Relaxed surfaces of InSbLa (P4/nmm)

Miller indices refer to the conventional cell with roughly a = 4.6 Å, c = 27.4 Å. A slab's termination, or an adsorbate's site, needn't be the most stable one. Unless it was free, the lattice is the bulk crystal's, which may come from another functional.

A (114) slab (24 In, 24 La and 24 Sb atoms), relaxed in r2SCAN+rVV10 with the first 46 atoms held:
72
Lattice="6.492 0 0 0 30.3647 0 0 0 31.4219" pbc="T T F"
Sb 0 5.88 12.142
La 3.246 5.921 12.161
In 3.246 28.84 12.229
In 0 29.317 12.456
In 1.623 26.201 12.777
In 4.869 26.201 12.777
In 0 23.084 13.098
In 3.246 23.562 13.324
La 3.246 16.115 13.392
Sb 0 16.157 13.412
La 0 8.846 13.545
Sb 3.246 8.853 13.548
Sb 0 1.599 13.707
La 3.246 1.559 13.689
La 0 19.089 14.799
Sb 3.246 19.05 14.78
Sb 0 11.796 14.94
La 3.246 11.803 14.943
La 0 4.533 15.095
Sb 3.246 4.492 15.076
In 0 27.452 15.164
In 3.246 27.929 15.39
In 1.623 24.813 15.711
In 4.869 24.813 15.711
In 3.246 21.696 16.032
La 0 14.727 16.327
Sb 3.246 14.768 16.346
In 0 22.174 16.258
Sb 0 7.465 16.482
La 3.246 7.458 16.479
La 0 0.171 16.623
Sb 3.246 0.211 16.641
Sb 0 17.662 17.715
La 3.246 17.701 17.733
La 0 10.415 17.877
Sb 3.246 10.408 17.874
Sb 0 3.104 18.01
La 3.246 3.145 18.03
In 3.246 26.064 18.098
In 0 26.541 18.324
In 1.623 23.425 18.645
In 4.869 23.425 18.645
In 0 20.308 18.966
In 3.246 20.786 19.192
La 3.246 13.339 19.261
Sb 0 13.38 19.28
Sb 0 4.419 7.857
La 3.246 4.5 7.983
Sb 3.246 7.369 9.185
La 0 7.301 9.302
In 0 29.924 9.519
In 3.246 0.083 9.646
In 1.686 27.304 9.916
In 4.806 27.304 9.916
Sb 0 10.292 10.581
La 0 2.933 10.672
Sb 3.246 2.93 10.738
La 3.246 10.251 10.694
Sb 3.246 13.24 11.952
La 0 13.169 12.079
La 0 6.089 19.337
Sb 3.246 6.021 19.467
La 3.246 9.003 20.723
La 0 16.193 20.711
Sb 3.246 16.289 20.68
Sb 0 8.966 20.843
In 3.246 19.097 21.639
In 0 19.441 21.761
La 0 11.937 22.129
Sb 3.246 11.88 22.238
La 3.246 14.737 23.448
Sb 0 14.823 23.579

A (110) slab (24 In, 24 La and 24 Sb atoms), relaxed in r2SCAN+rVV10 with the first 36 atoms held:
72
Lattice="6.492 0 0 0 27.4487 0 0 0 27.0011" pbc="T T F"
In 1.623 0 11.066
In 4.869 0 11.066
In 3.246 2.151 12.689
In 0 2.68 12.689
Sb 0 5.607 12.689
La 3.246 5.564 12.689
Sb 3.246 8.808 12.689
La 0 8.854 12.689
Sb 0 12.096 12.689
La 3.246 12.089 12.689
La 0 15.36 12.689
Sb 3.246 15.352 12.689
Sb 0 18.641 12.689
La 3.246 18.595 12.689
Sb 3.246 21.842 12.689
La 0 21.885 12.689
In 3.246 24.769 12.689
In 0 25.297 12.689
In 1.623 0 14.312
In 4.869 0 14.312
In 0 2.151 15.935
In 3.246 2.68 15.935
La 0 5.564 15.935
Sb 3.246 5.607 15.935
Sb 0 8.808 15.935
La 3.246 8.854 15.935
La 0 12.089 15.935
Sb 3.246 12.096 15.935
Sb 0 15.352 15.935
La 3.246 15.36 15.935
La 0 18.595 15.935
Sb 3.246 18.641 15.935
Sb 0 21.842 15.935
La 3.246 21.885 15.935
In 0 24.769 15.935
In 3.246 25.297 15.935
In 1.623 0 7.917
In 4.869 0 7.917
Sb 3.246 5.601 9.377
Sb 0 8.825 9.368
Sb 3.246 12.092 9.379
Sb 0 15.356 9.379
Sb 3.246 18.624 9.368
Sb 0 21.848 9.377
In 0 2.175 9.537
In 3.246 2.663 9.481
La 0 5.637 9.531
La 3.246 8.862 9.523
La 0 12.1 9.514
La 3.246 15.349 9.514
La 0 18.586 9.523
La 3.246 21.812 9.531
In 0 24.785 9.481
In 3.246 25.274 9.537
In 1.623 0 17.724
In 4.869 0 17.724
In 3.246 2.242 18.941
In 0 25.206 18.941
In 0 2.769 18.984
In 3.246 24.68 18.984
La 3.246 5.664 19.092
La 0 8.89 19.102
La 3.246 12.102 19.111
La 0 15.347 19.111
La 3.246 18.558 19.102
La 0 21.784 19.092
Sb 0 5.679 19.228
Sb 0 12.108 19.242
Sb 3.246 15.341 19.242
Sb 3.246 21.77 19.228
Sb 3.246 8.847 19.253
Sb 0 18.602 19.253

A (212) slab (36 In, 36 La and 36 Sb atoms), relaxed in r2SCAN+rVV10 with the first 52 atoms held:
108
Lattice="10.2648 0 0 2.053 27.7541 0 0 0 30.0748" pbc="T T F"
Sb 7.699 9.85 12.212
La 10.778 16.481 12.258
Sb 3.593 23.044 12.314
In 9.752 0.987 12.499
La 7.699 6.641 12.692
Sb 10.778 13.254 12.74
La 3.593 19.833 12.794
In 6.672 26.613 12.818
In 7.699 3.267 13.196
La 10.778 10.047 13.22
Sb 3.593 16.626 13.274
La 6.672 23.239 13.323
In 2.566 1.139 13.515
Sb 0.513 6.836 13.7
La 3.593 13.399 13.757
Sb 6.672 20.03 13.802
In 9.752 26.242 13.911
In 0.513 3.941 14.133
Sb 3.593 10.154 14.242
La 6.672 16.785 14.288
Sb 9.752 23.348 14.344
In 5.646 1.291 14.53
La 3.593 6.945 14.722
Sb 6.672 13.558 14.771
La 9.752 20.137 14.824
In 2.566 26.917 14.848
In 3.593 3.57 15.227
La 6.672 10.351 15.25
Sb 9.752 16.93 15.304
La 2.566 23.542 15.353
In 8.725 1.443 15.545
Sb 6.672 7.14 15.731
La 9.752 13.702 15.787
Sb 2.566 20.334 15.833
In 5.646 26.546 15.941
In 6.672 4.245 16.164
Sb 9.752 10.457 16.272
La 2.566 17.089 16.318
Sb 5.646 23.651 16.375
In 1.54 1.594 16.56
La 9.752 7.249 16.752
Sb 2.566 13.861 16.801
La 5.646 20.44 16.855
In 8.725 27.221 16.878
In 9.752 3.874 17.257
La 2.566 10.654 17.281
Sb 5.646 17.234 17.335
La 8.725 23.846 17.383
In 4.619 1.746 17.575
Sb 2.566 7.444 17.761
La 5.646 14.006 17.817
Sb 8.725 20.637 17.863
Sb 1.721 22.358 8.28
La 1.745 19.212 8.866
In 2.283 25.161 8.956
Sb 1.63 16.01 9.214
La 4.687 22.585 9.369
In 5.097 26.192 9.536
In 0.662 0.473 9.603
Sb 4.706 19.376 9.695
La 1.714 12.851 9.838
Sb 1.629 9.597 10.162
In 7.85 25.387 10.243
La 4.625 16.176 10.308
Sb 7.706 22.529 10.298
In 3.762 1.152 10.604
Sb 4.686 12.939 10.649
La 1.736 6.548 10.799
In 10.601 26.388 10.847
La 7.66 19.444 10.882
In 1.387 3.105 11.231
Sb 7.687 16.257 11.233
La 10.742 22.928 11.21
La 4.64 9.784 11.281
In 6.666 0.97 11.447
Sb 4.701 6.549 11.585
Sb 10.785 19.698 11.723
La 7.651 13.093 11.831
In 3.488 25.952 12.141
In 4.636 3.721 12.324
In 11.787 26.766 17.751
In 2.671 4.535 17.934
La 8.772 17.395 18.244
Sb 5.638 10.789 18.351
Sb 11.722 23.938 18.489
In 7.705 1.763 18.627
Sb 8.737 14.231 18.842
La 11.784 20.703 18.794
In 4.772 27.383 18.843
La 5.682 7.559 18.865
In 5.823 4.1 19.227
La 8.764 11.044 19.193
La 4.423 23.939 19.276
Sb 1.473 17.549 19.425
In 0.344 1.581 19.471
In 8.573 5.101 19.832
Sb 8.718 7.959 19.777
La 1.534 14.312 19.767
Sb 4.53 20.89 19.913
La 4.445 17.637 20.236
Sb 1.453 11.111 20.38
In 3.444 2.26 20.472
In 1.062 4.295 20.539
La 1.471 7.902 20.706
Sb 4.528 14.477 20.861
In 3.876 5.326 21.118
La 4.414 11.276 21.209
Sb 4.438 8.13 21.795

A (213) slab (36 In, 36 La and 36 Sb atoms), relaxed in r2SCAN+rVV10 with the first 59 atoms held:
108
Lattice="10.2648 0 0 -2.053 28.1312 0 0 0 30.8525" pbc="T T F"
In 9.752 1.461 12.241
Sb 6.672 20.548 12.166
La 0.513 10.549 12.306
Sb -0.513 23.896 12.467
La 3.593 13.931 12.599
In 2.566 27.493 12.712
In 7.699 3.785 12.772
La 6.672 17.347 12.885
Sb 0.513 7.381 13.017
In 2.566 1.685 13.243
La -0.513 20.728 13.178
Sb 3.593 10.729 13.317
La 2.566 24.163 13.459
Sb 6.672 14.163 13.599
In 0.513 4.525 13.658
In 5.646 27.202 13.829
Sb -0.513 17.564 13.888
La 3.593 7.564 14.028
In 5.646 1.91 14.244
Sb 2.566 20.998 14.17
La 6.672 10.999 14.309
Sb 5.646 24.346 14.47
La -0.513 14.38 14.602
In -1.54 27.942 14.715
In 3.593 4.234 14.775
La 2.566 17.796 14.888
Sb 6.672 7.831 15.02
In 8.725 2.135 15.246
La 5.646 21.178 15.181
Sb -0.513 11.179 15.321
La -1.54 24.613 15.462
Sb 2.566 14.612 15.602
In 6.672 4.975 15.661
In 1.54 27.651 15.833
Sb 5.646 18.014 15.891
La -0.513 8.013 16.031
In 1.54 2.36 16.247
Sb -1.54 21.447 16.173
La 2.566 11.448 16.312
Sb 1.54 24.795 16.473
La 5.646 14.83 16.605
In 6.672 0.26 16.718
In 9.752 4.684 16.778
La 8.725 18.246 16.891
Sb 2.566 8.28 17.023
In 4.619 2.584 17.249
La 1.54 21.627 17.184
Sb 5.646 11.628 17.324
La 4.619 25.062 17.466
Sb 8.725 15.061 17.605
In 2.566 5.424 17.664
In 7.699 28.1 17.836
Sb 1.54 18.463 17.894
La 5.646 8.463 18.034
Sb 4.619 21.896 18.176
In 7.699 2.809 18.251
La 8.725 11.898 18.315
Sb 7.699 25.244 18.477
La 1.54 15.279 18.609
Sb 7.906 22.989 8.503
In -1.755 25.837 9.048
La 7.891 19.865 9.332
In 0.691 0.782 9.493
In 1.086 26.994 9.534
La 0.6 23.244 9.571
Sb 7.782 16.679 9.886
Sb 0.594 20.064 10.119
In 3.763 26.051 10.273
In 3.888 1.663 10.521
Sb 3.613 23.219 10.485
La 7.884 13.536 10.731
In 6.461 27.142 10.745
In 1.537 3.659 10.921
La 0.513 16.906 10.956
In 6.715 1.39 11.245
Sb 7.764 10.311 11.287
La 3.553 20.201 11.304
La 6.642 23.72 11.385
Sb 0.59 13.692 11.521
Sb 3.58 17.054 11.867
In 4.799 4.638 12.009
La 7.784 7.241 12.141
In -0.574 26.776 12.109
In 2.786 0.553 18.649
In 5.692 5.073 18.675
La 4.662 18.669 18.797
Sb 8.749 8.795 18.987
In 0.366 2.614 19.147
La 7.679 22.048 19.094
In 8.498 5.922 19.345
Sb 1.554 12.123 19.369
La 0.357 25.31 19.353
Sb 4.629 15.531 19.614
Sb 7.621 18.953 19.947
In 3.469 3.214 20.145
La 1.529 8.982 20.201
La 4.66 12.337 20.218
Sb 0.429 22.323 20.191
In 1.004 5.312 20.286
La 7.682 15.746 20.526
In 3.893 6.323 20.68
La 0.331 19.119 20.753
Sb 4.681 9.175 21.061
Sb 7.607 12.623 21.369
Sb 0.411 16.058 21.572
La 7.743 9.523 21.919
La 0.333 12.895 22.203
Sb 0.342 9.896 22.93

A (211) slab (36 In, 36 La and 36 Sb atoms), relaxed in r2SCAN+rVV10 with the first 42 atoms held:
108
Lattice="10.2648 0 0 -4.1059 27.5253 0 0 0 28.5473" pbc="T T F"
In -2.566 25.274 11.914
La 4.619 9.327 12.078
Sb -2.566 22.355 12.133
Sb 4.619 6.089 12.32
La -2.566 19.117 12.375
In 4.619 3.17 12.538
Sb 7.699 15.884 12.617
In 9.752 0.498 12.738
La 7.699 12.63 12.86
In 0.513 25.878 12.899
Sb 7.699 9.358 13.105
La 0.513 22.475 13.153
La 7.699 6.122 13.347
Sb 0.513 19.239 13.395
In 7.699 2.72 13.601
La 0.513 15.968 13.64
In 2.566 0.574 13.762
Sb 0.513 12.713 13.883
In 3.593 25.427 13.962
La 0.513 9.48 14.125
Sb 3.593 22.508 14.18
Sb 0.513 6.242 14.367
La 3.593 19.271 14.422
In 0.513 3.323 14.586
Sb 3.593 16.037 14.664
In 5.646 0.651 14.785
La 3.593 12.783 14.907
In -3.593 26.031 14.946
Sb 3.593 9.511 15.152
La 6.672 22.628 15.2
La 3.593 6.276 15.394
Sb 6.672 19.393 15.442
In 3.593 2.873 15.649
La 6.672 16.121 15.687
In 8.725 0.727 15.809
Sb 6.672 12.866 15.931
In -0.513 25.58 16.009
La 6.672 9.633 16.172
Sb -0.513 22.661 16.227
Sb 6.672 6.395 16.415
La -0.513 19.424 16.469
In 6.672 3.477 16.633
Sb 5.811 22.001 8.052
La 5.853 18.817 8.396
Sb 5.745 15.602 8.451
La 5.832 12.4 8.86
In 6.275 24.727 8.861
Sb 5.735 9.167 8.976
In 7.781 0.964 9.172
Sb -1.457 18.89 9.238
La -1.472 22.11 9.172
In -1.167 25.564 9.243
La 5.82 6.104 9.395
In 5.404 2.737 9.531
In 0.417 0.26 9.582
La -1.542 15.665 9.618
Sb -1.473 12.42 9.719
In 3.374 0.76 9.927
La 8.743 9.236 10.123
Sb 1.549 22.004 10.108
In 1.557 24.875 10.148
Sb 8.795 6.01 10.192
La 1.492 18.881 10.435
Sb 1.51 15.674 10.548
In 8.939 3.215 10.87
La 1.483 12.47 10.915
In 4.292 25.85 10.884
Sb 1.538 9.199 11.031
La 4.586 22.331 11.024
Sb 4.623 19.071 11.284
La 1.487 6.023 11.416
La 4.606 15.809 11.477
In 1.633 2.57 11.633
In 6.247 0.574 11.742
Sb 4.615 12.56 11.763
In 1.965 0.651 16.806
Sb -0.509 16.19 16.784
In 2.473 26.18 16.914
La -0.5 12.942 17.07
La 2.619 22.727 17.131
Sb -0.517 9.68 17.263
La -0.48 6.42 17.523
Sb 2.568 19.552 17.516
La 2.623 16.28 17.632
In -0.186 2.9 17.663
In 5.431 25.536 17.678
Sb 2.596 13.076 17.999
La 2.614 9.869 18.112
In 2.549 3.875 18.4
Sb 2.557 6.746 18.439
La 5.628 19.515 18.424
Sb 5.575 22.741 18.355
In 4.838 0.465 18.62
Sb 5.579 16.33 18.828
La 5.648 13.085 18.929
In 7.795 0.965 18.966
In -1.298 26.013 19.017
La -1.714 22.646 19.152
In 5.273 3.186 19.305
Sb 5.563 9.86 19.309
In 0.431 0.261 19.375
La 5.578 6.641 19.376
Sb -1.629 19.584 19.572
In 8.096 4.023 19.686
La -1.726 16.35 19.688
Sb -1.639 13.149 20.096
La 8.518 9.934 20.152
Sb 8.56 6.749 20.496

A (213) slab (36 In, 36 La and 36 Sb atoms), relaxed in r2SCAN+rVV10 with the first 54 atoms held:
108
Lattice="10.2648 0 0 -2.053 28.1312 0 0 0 30.2306" pbc="T T F"
In 1.54 27.651 12.197
Sb 5.646 18.014 12.255
La -0.513 8.013 12.395
Sb -1.54 21.447 12.537
In 1.54 2.36 12.611
La 2.566 11.448 12.676
Sb 1.54 24.795 12.837
La 5.646 14.83 12.969
In 6.672 0.26 13.082
In 9.752 4.684 13.142
La 8.725 18.246 13.255
Sb 2.566 8.28 13.387
La 1.54 21.627 13.548
In 4.619 2.584 13.613
Sb 5.646 11.628 13.688
La 4.619 25.062 13.829
In 2.566 5.424 14.028
Sb 8.725 15.061 13.969
In 7.699 28.1 14.2
Sb 1.54 18.463 14.258
La 5.646 8.463 14.398
Sb 4.619 21.896 14.54
In 7.699 2.809 14.615
La 8.725 11.898 14.679
Sb 7.699 25.244 14.841
La 1.54 15.279 14.973
In 2.566 0.71 15.086
In 5.646 5.133 15.145
La 4.619 18.695 15.258
Sb 8.725 8.73 15.39
In 0.513 3.034 15.616
La 7.699 22.077 15.551
Sb 1.54 12.078 15.691
La 0.513 25.512 15.833
In 8.725 5.874 16.031
Sb 4.619 15.511 15.973
In 5.646 0.419 16.203
Sb 7.699 18.913 16.261
La 1.54 8.912 16.401
Sb 0.513 22.346 16.543
In 3.593 3.259 16.618
La 4.619 12.347 16.682
Sb 3.593 25.694 16.844
La 7.699 15.729 16.976
In 8.725 1.159 17.089
In 1.54 5.583 17.148
La 0.513 19.144 17.261
Sb 4.619 9.179 17.393
In 6.672 3.483 17.619
La 3.593 22.526 17.554
Sb 7.699 12.527 17.694
La 6.672 25.961 17.836
In 4.619 6.323 18.034
Sb 0.513 15.96 17.976
La 6.878 23.347 8.021
Sb 6.775 20.373 8.496
Sb -0.491 23.87 8.761
In 0.369 26.865 9.21
La 6.86 17.276 9.413
In 3.226 27.879 9.6
La -0.485 20.708 9.657
In 2.903 1.8 9.867
La 2.479 24.125 9.947
Sb 6.757 14.141 9.965
Sb -0.441 17.519 10.201
Sb 2.554 20.965 10.496
In 5.907 27.135 10.556
Sb 5.611 24.227 10.735
In 5.958 2.516 10.846
La 6.873 11.07 10.815
La -0.5 14.377 11.054
In -1.595 28.039 11.111
In 3.573 4.575 11.28
Sb 6.712 7.975 11.333
La 2.516 17.792 11.355
La 5.629 21.119 11.502
In 8.812 2.239 11.621
Sb -0.416 11.156 11.607
La -1.565 24.649 11.813
Sb 2.56 14.6 11.94
In 6.79 5.262 12.247
In 1.422 0.581 17.984
Sb 3.599 19.374 18.29
La 7.724 9.326 18.418
In 9.664 3.604 18.61
Sb 6.575 22.819 18.623
La 0.53 12.855 18.729
La 3.643 16.182 18.876
Sb -0.553 25.999 18.898
In 4.639 1.268 18.951
In 7.754 5.935 19.12
La 6.659 19.597 19.177
In 2.254 3.327 19.384
La -0.714 22.904 19.415
Sb 0.548 9.747 19.496
In 0.252 6.839 19.675
Sb 3.605 13.009 19.735
Sb 6.6 16.455 20.03
La 3.68 9.849 20.283
Sb -0.598 19.833 20.265
In 5.309 4.043 20.364
In 2.933 6.095 20.63
La 6.644 13.266 20.573
La -0.702 16.698 20.817
In 5.79 7.11 21.021
Sb 6.65 10.104 21.47
Sb -0.616 13.601 21.735
La -0.719 10.627 22.209
